Relaxed crystal structures

Bi12SnO20 (I23), relaxed in HSE06:
{"group": "I23", "cell": {"a": 10.284}, "sites": [["Bi", "24f", 0.0166, 0.1772, 0.3193], ["Sn", "2a", 0, 0, 0], ["O", "8c", 0.1884, 0.1884, 0.1884], ["O", "8c", 0.39, 0.39, 0.39], ["O", "24f", 0.0124, 0.3659, 0.7407]]}
